Relaxed structures from a DFT study of these cases:
- a 2-atom Al cluster on TiN(111), with a full layer of NH in the places of the next N
- a single Al adatom on TiN(111), with a full layer of NH in the places of the next N
- a 3-atom Al cluster on TiN(111), with a full layer of NH in the places of the next N
- a 4-atom Al cluster on TiN(111), with a full layer of NH in the places of the next N
- a 5-atom Al cluster on TiN(111), with a full layer of NH in the places of the next N
- a 6-atom Al cluster on TiN(111), with a full layer of NH in the places of the next N

They can include metastable forms and reference structures, such as a clean host or a free molecule. Learned potentials proposed many of the starting structures, and made any amorphous part.

A slab (Al6H12N48O12Ti48), relaxed in RPBE with the first 48 atoms held:
126
Lattice="10.3475 0 0 -5.1737 8.9612 0 0 0 28.9" pbc="T T F"
O 1.725 0 2
O 6.898 0 2
O -0.862 1.494 2
O 4.311 1.494 2
O 1.725 2.987 2
O 6.898 2.987 2
O -0.862 4.481 2
O 4.311 4.481 2
O -3.449 5.974 2
O 1.725 5.974 2
O -0.862 7.468 2
O 4.311 7.468 2
Ti 3.449 0 2.95
Ti 8.623 0 2.95
Ti 0.862 1.494 2.95
Ti 6.036 1.494 2.95
Ti -1.725 2.987 2.95
Ti 3.449 2.987 2.95
Ti 0.862 4.481 2.95
Ti 6.036 4.481 2.95
Ti -1.725 5.974 2.95
Ti 3.449 5.974 2.95
Ti -4.312 7.468 2.95
Ti 0.862 7.468 2.95
N 0 0 4.17
N 5.174 0 4.17
N 2.587 1.494 4.17
N 7.761 1.494 4.17
N 0 2.987 4.17
N 5.174 2.987 4.17
N -2.587 4.481 4.17
N 2.587 4.481 4.17
N 0 5.974 4.17
N 5.174 5.974 4.17
N -2.587 7.468 4.17
N 2.587 7.468 4.17
Ti 1.725 0 5.389
Ti 6.898 0 5.389
Ti -0.862 1.494 5.389
Ti 4.311 1.494 5.389
Ti 1.725 2.987 5.389
Ti 6.898 2.987 5.389
Ti -0.862 4.481 5.389
Ti 4.311 4.481 5.389
Ti -3.449 5.974 5.389
Ti 1.725 5.974 5.389
Ti -0.862 7.468 5.389
Ti 4.311 7.468 5.389
N 3.451 8.959 6.649
N 0.859 1.497 6.652
N 6.032 1.489 6.652
N 3.448 2.986 6.654
N 8.621 2.989 6.653
N 0.864 4.485 6.655
N 6.038 4.477 6.656
N -1.726 5.975 6.659
N 3.456 5.973 6.654
N -4.311 7.466 6.657
N 0.864 7.464 6.652
N -1.728 8.96 6.657
Ti 0.007 0.002 7.913
Ti 2.572 1.494 7.907
Ti 7.753 1.486 7.901
Ti -0.001 3.002 7.905
Ti 5.172 2.98 7.912
Ti -2.587 4.481 7.923
Ti 2.596 4.49 7.912
Ti -0.001 5.974 7.925
Ti 5.182 5.96 7.917
Ti -2.592 7.468 7.925
Ti 2.595 7.465 7.901
Ti -0.001 8.942 7.907
N 1.716 0.008 9.148
N -0.862 1.499 9.114
N 4.317 1.483 9.126
N 1.723 2.999 9.129
N 6.896 3 9.136
N -0.865 4.481 9.14
N 4.313 4.484 9.138
N 1.72 5.978 9.138
N 4.313 7.453 9.127
N 1.735 8.951 9.121
N 6.896 5.974 9.157
N -0.855 7.477 9.153
Ti 8.636 0.014 10.278
Ti 3.46 0.062 10.319
Ti 0.849 1.503 10.342
Ti 6.071 1.501 10.289
Ti 3.448 2.991 10.275
Ti 8.629 2.975 10.296
Ti 0.853 4.468 10.298
Ti -1.705 5.998 10.271
Ti 3.428 5.99 10.345
Ti 0.902 7.516 10.341
Ti 6.002 7.479 10.306
Ti 6.008 4.507 10.356
N 2.543 1.454 11.642
N 7.844 1.462 11.633
N -0.061 8.91 11.636
N 5.257 2.92 11.655
N -0.084 3.058 11.736
N 2.663 4.405 11.676
N 5.082 5.936 11.706
N 2.559 7.453 11.667
N -5.062 8.953 11.659
N 7.684 4.348 11.821
N 0.033 6.024 11.786
N -2.549 7.435 11.813
H 4.537 2.506 12.255
H 1.918 4.068 12.3
H -0.163 5.147 12.297
H 3.183 7.973 12.294
H 9.798 0.205 12.414
H 5.397 0.608 12.368
H 7.321 0.963 12.357
H 2.804 2.058 12.428
H 0.58 2.606 12.382
H -2.186 5.076 12.37
H -3.049 6.738 12.379
H 5.386 6.678 12.356
Al 1.765 0.052 12.806
Al -0.814 7.574 12.834
Al 8.654 2.768 12.917
Al 6.205 3.81 13.123
Al 3.868 5.115 13.069
Al 1.598 6.572 13.131

A slab (Al6H12N48O12Ti48), relaxed in PBEsol with the first 48 atoms held:
126
Lattice="10.3475 0 0 -5.1737 8.9612 0 0 0 28.9" pbc="T T F"
O 1.725 0 2
O 6.898 0 2
O -0.862 1.494 2
O 4.311 1.494 2
O 1.725 2.987 2
O 6.898 2.987 2
O -0.862 4.481 2
O 4.311 4.481 2
O -3.449 5.974 2
O 1.725 5.974 2
O -0.862 7.468 2
O 4.311 7.468 2
Ti 3.449 0 2.95
Ti 8.623 0 2.95
Ti 0.862 1.494 2.95
Ti 6.036 1.494 2.95
Ti -1.725 2.987 2.95
Ti 3.449 2.987 2.95
Ti 0.862 4.481 2.95
Ti 6.036 4.481 2.95
Ti -1.725 5.974 2.95
Ti 3.449 5.974 2.95
Ti -4.312 7.468 2.95
Ti 0.862 7.468 2.95
N 0 0 4.17
N 5.174 0 4.17
N 2.587 1.494 4.17
N 7.761 1.494 4.17
N 0 2.987 4.17
N 5.174 2.987 4.17
N -2.587 4.481 4.17
N 2.587 4.481 4.17
N 0 5.974 4.17
N 5.174 5.974 4.17
N -2.587 7.468 4.17
N 2.587 7.468 4.17
Ti 1.725 0 5.389
Ti 6.898 0 5.389
Ti -0.862 1.494 5.389
Ti 4.311 1.494 5.389
Ti 1.725 2.987 5.389
Ti 6.898 2.987 5.389
Ti -0.862 4.481 5.389
Ti 4.311 4.481 5.389
Ti -3.449 5.974 5.389
Ti 1.725 5.974 5.389
Ti -0.862 7.468 5.389
Ti 4.311 7.468 5.389
N 3.446 -0.001 6.612
N 0.861 1.497 6.607
N 6.031 1.489 6.608
N -1.727 2.989 6.608
N 3.448 2.986 6.609
N 0.863 4.484 6.609
N 6.038 4.477 6.611
N -1.726 5.976 6.613
N 3.455 5.974 6.609
N -4.311 7.465 6.612
N 0.864 7.465 6.608
N 3.452 8.96 6.605
Ti 0.006 0.002 7.84
Ti 2.573 1.495 7.835
Ti 7.752 1.486 7.829
Ti 0.001 3.001 7.832
Ti 5.172 2.98 7.841
Ti -2.588 4.483 7.847
Ti 2.594 4.489 7.838
Ti 5.18 5.962 7.842
Ti 2.595 7.467 7.828
Ti 0 8.946 7.834
Ti -0.001 5.974 7.85
Ti -2.592 7.468 7.853
N 1.715 0.008 9.042
N -0.862 1.498 9.007
N 4.318 1.483 9.019
N 1.724 2.999 9.02
N 6.895 2.998 9.028
N -0.864 4.481 9.029
N 4.311 4.483 9.03
N 1.72 5.979 9.028
N 6.894 5.973 9.045
N -0.855 7.478 9.045
N 4.312 7.455 9.018
N 1.737 8.953 9.015
Ti 8.639 0.015 10.147
Ti 3.448 2.987 10.142
Ti 8.628 2.976 10.149
Ti -1.708 5.992 10.134
Ti 3.46 0.061 10.18
Ti 0.847 1.51 10.197
Ti 6.069 1.497 10.158
Ti 0.853 4.469 10.159
Ti 6.009 4.505 10.207
Ti 3.43 5.991 10.195
Ti 0.902 7.518 10.194
Ti 6 7.474 10.167
N 2.544 1.46 11.47
N 7.842 1.474 11.461
N 5.248 2.929 11.476
N -0.083 3.059 11.548
N 2.656 4.416 11.494
N 5.086 5.939 11.521
N 2.562 7.455 11.482
N -0.055 8.914 11.465
N -5.068 8.957 11.481
N 7.69 4.351 11.622
N 0.03 6.023 11.589
N -2.55 7.44 11.613
H 4.541 2.505 12.098
H 1.923 4.069 12.14
H -0.167 5.148 12.121
H 3.191 7.957 12.134
H 5.403 0.599 12.219
H 7.331 0.965 12.198
H 0.575 2.608 12.214
H -2.188 5.072 12.203
H 5.393 6.669 12.196
H -3.041 6.753 12.213
H 9.801 0.214 12.253
H 2.8 2.055 12.275
Al 1.76 0.051 12.586
Al -0.815 7.564 12.614
Al 8.66 2.774 12.72
Al 6.218 3.808 12.908
Al 3.882 5.103 12.852
Al 1.601 6.552 12.9

A slab (Al6H12N48O12Ti48, net moment 0.4 μB), relaxed in RPBE with the first 48 atoms held:
126
Lattice="10.3475 0 0 -5.1737 8.9612 0 0 0 28.9" pbc="T T F"
O 1.725 0 2
O 6.898 0 2
O -0.862 1.494 2
O 4.311 1.494 2
O 1.725 2.987 2
O 6.898 2.987 2
O -0.862 4.481 2
O 4.311 4.481 2
O -3.449 5.974 2
O 1.725 5.974 2
O -0.862 7.468 2
O 4.311 7.468 2
Ti 3.449 0 2.95
Ti 8.623 0 2.95
Ti 0.862 1.494 2.95
Ti 6.036 1.494 2.95
Ti -1.725 2.987 2.95
Ti 3.449 2.987 2.95
Ti 0.862 4.481 2.95
Ti 6.036 4.481 2.95
Ti -1.725 5.974 2.95
Ti 3.449 5.974 2.95
Ti -4.312 7.468 2.95
Ti 0.862 7.468 2.95
N 0 0 4.17
N 5.174 0 4.17
N 2.587 1.494 4.17
N 7.761 1.494 4.17
N 0 2.987 4.17
N 5.174 2.987 4.17
N -2.587 4.481 4.17
N 2.587 4.481 4.17
N 0 5.974 4.17
N 5.174 5.974 4.17
N -2.587 7.468 4.17
N 2.587 7.468 4.17
Ti 1.725 0 5.389
Ti 6.898 0 5.389
Ti -0.862 1.494 5.389
Ti 4.311 1.494 5.389
Ti 1.725 2.987 5.389
Ti 6.898 2.987 5.389
Ti -0.862 4.481 5.389
Ti 4.311 4.481 5.389
Ti -3.449 5.974 5.389
Ti 1.725 5.974 5.389
Ti -0.862 7.468 5.389
Ti 4.311 7.468 5.389
N 8.615 0.006 6.646
N 0.853 1.49 6.646
N 6.026 1.496 6.644
N -1.723 2.987 6.647
N 3.443 2.982 6.65
N 0.863 7.474 6.649
N -1.731 8.958 6.646
N 0.869 4.478 6.651
N 6.045 4.477 6.652
N -1.711 5.975 6.65
N 3.454 5.978 6.654
N -4.309 7.468 6.651
Ti 5.154 0.006 7.907
Ti 2.56 1.478 7.901
Ti 7.735 1.512 7.894
Ti 0.003 2.983 7.903
Ti 5.157 2.996 7.901
Ti -2.558 4.494 7.912
Ti 2.603 4.482 7.916
Ti 0.038 5.978 7.914
Ti 5.198 5.962 7.913
Ti -2.578 7.449 7.908
Ti 2.581 7.476 7.905
Ti 5.153 8.95 7.9
N 6.891 0.007 9.127
N 4.304 1.488 9.124
N 9.476 1.495 9.127
N 1.726 2.989 9.136
N 6.894 2.998 9.127
N -0.852 4.487 9.129
N 4.319 4.478 9.144
N -0.859 7.465 9.131
N 4.312 7.456 9.129
N -3.454 8.955 9.126
N -3.429 5.972 9.154
N 1.731 5.978 9.151
Ti 3.466 0.027 10.341
Ti 8.641 0.038 10.333
Ti 6.061 1.458 10.346
Ti 3.461 2.915 10.309
Ti -1.703 2.955 10.335
Ti 6.071 4.43 10.294
Ti 0.8 4.455 10.322
Ti -1.69 5.982 10.331
Ti 3.453 6.001 10.252
Ti -4.297 7.537 10.315
Ti 0.867 1.499 10.384
Ti 0.833 7.52 10.358
N 5.162 0.02 11.505
N 2.582 1.49 11.502
N 7.757 1.501 11.501
N -0.001 2.989 11.506
N 5.154 8.943 11.496
N 2.567 7.393 11.635
N 5.126 3.067 11.656
N -2.633 4.568 11.661
N 0.112 5.966 11.687
N -2.646 7.393 11.684
N 2.616 4.491 11.826
N 5.146 5.935 11.781
H 2.086 3.689 12.204
H 4.697 6.749 12.229
H 5.539 2.414 12.335
H 2.9 8.069 12.335
H 7.997 3.87 12.359
H -0.624 5.917 12.401
H -2.33 8.091 12.368
H 0.063 0.075 12.512
H 2.646 1.486 12.523
H 7.811 1.474 12.522
H -0.058 2.965 12.527
H 0.014 8.957 12.527
Al -3.436 5.977 12.693
Al 1.737 6.042 12.699
Al 4.338 4.403 12.758
Al 2.898 5.405 14.995
Al 5.726 5.402 14.99
Al 4.333 3.414 15.663

A slab (Al6H12N48O12Ti48, net moment 0.4 μB), relaxed in PBEsol with the first 48 atoms held:
126
Lattice="10.3475 0 0 -5.1737 8.9612 0 0 0 28.9" pbc="T T F"
O 1.725 0 2
O 6.898 0 2
O -0.862 1.494 2
O 4.311 1.494 2
O 1.725 2.987 2
O 6.898 2.987 2
O -0.862 4.481 2
O 4.311 4.481 2
O -3.449 5.974 2
O 1.725 5.974 2
O -0.862 7.468 2
O 4.311 7.468 2
Ti 3.449 0 2.95
Ti 8.623 0 2.95
Ti 0.862 1.494 2.95
Ti 6.036 1.494 2.95
Ti -1.725 2.987 2.95
Ti 3.449 2.987 2.95
Ti 0.862 4.481 2.95
Ti 6.036 4.481 2.95
Ti -1.725 5.974 2.95
Ti 3.449 5.974 2.95
Ti -4.312 7.468 2.95
Ti 0.862 7.468 2.95
N 0 0 4.17
N 5.174 0 4.17
N 2.587 1.494 4.17
N 7.761 1.494 4.17
N 0 2.987 4.17
N 5.174 2.987 4.17
N -2.587 4.481 4.17
N 2.587 4.481 4.17
N 0 5.974 4.17
N 5.174 5.974 4.17
N -2.587 7.468 4.17
N 2.587 7.468 4.17
Ti 1.725 0 5.389
Ti 6.898 0 5.389
Ti -0.862 1.494 5.389
Ti 4.311 1.494 5.389
Ti 1.725 2.987 5.389
Ti 6.898 2.987 5.389
Ti -0.862 4.481 5.389
Ti 4.311 4.481 5.389
Ti -3.449 5.974 5.389
Ti 1.725 5.974 5.389
Ti -0.862 7.468 5.389
Ti 4.311 7.468 5.389
N 8.616 0.007 6.603
N 0.853 1.49 6.604
N 6.028 1.495 6.601
N -1.723 2.987 6.603
N 3.443 2.981 6.605
N 0.867 4.478 6.607
N 6.046 4.477 6.607
N -1.713 5.976 6.606
N 3.453 5.978 6.608
N -4.309 7.469 6.607
N 0.863 7.474 6.605
N -1.731 8.958 6.603
Ti 5.156 0.006 7.834
Ti 2.562 1.479 7.828
Ti 7.737 1.509 7.826
Ti 0.001 2.983 7.832
Ti 5.16 2.992 7.826
Ti -2.559 4.492 7.837
Ti 2.6 4.482 7.839
Ti 0.032 5.978 7.837
Ti 5.196 5.964 7.835
Ti -2.578 7.453 7.835
Ti 2.582 7.477 7.83
Ti 5.155 8.953 7.83
N 6.893 0.01 9.025
N 4.305 1.485 9.019
N 9.476 1.496 9.029
N 1.723 2.985 9.03
N 6.897 2.997 9.023
N -0.855 4.485 9.023
N 4.318 4.475 9.03
N -3.428 5.974 9.045
N 1.727 5.979 9.041
N -0.86 7.468 9.026
N 4.309 7.46 9.021
N -3.454 8.957 9.025
Ti 3.453 5.997 10.113
Ti 3.462 0.027 10.213
Ti 8.638 0.037 10.206
Ti 6.057 1.463 10.215
Ti 3.456 2.914 10.165
Ti -1.702 2.959 10.208
Ti 6.068 4.434 10.151
Ti 0.803 4.452 10.179
Ti -1.683 5.981 10.192
Ti -4.306 7.533 10.175
Ti 0.832 7.527 10.216
Ti 0.866 1.495 10.256
N 5.162 0.02 11.348
N 7.755 1.504 11.346
N 5.152 8.933 11.345
N 2.584 1.497 11.351
N 0.005 2.995 11.352
N 5.129 3.061 11.465
N -2.635 4.568 11.483
N 0.108 5.967 11.5
N -2.645 7.392 11.499
N 2.571 7.388 11.459
N 2.614 4.495 11.607
N 5.147 5.932 11.576
H 2.087 3.68 11.99
H 4.698 6.745 12.049
H 5.535 2.424 12.173
H 7.98 3.865 12.193
H -0.622 5.915 12.23
H 2.925 8.045 12.177
H -2.339 8.092 12.195
H 0.077 0.062 12.364
H 2.677 1.515 12.375
H 7.807 1.471 12.37
H -0.048 2.98 12.377
H 0.02 8.955 12.373
Al 4.332 4.398 12.532
Al -3.439 5.981 12.485
Al 1.731 6.035 12.486
Al 2.886 5.35 14.725
Al 5.704 5.389 14.728
Al 4.337 3.383 15.262
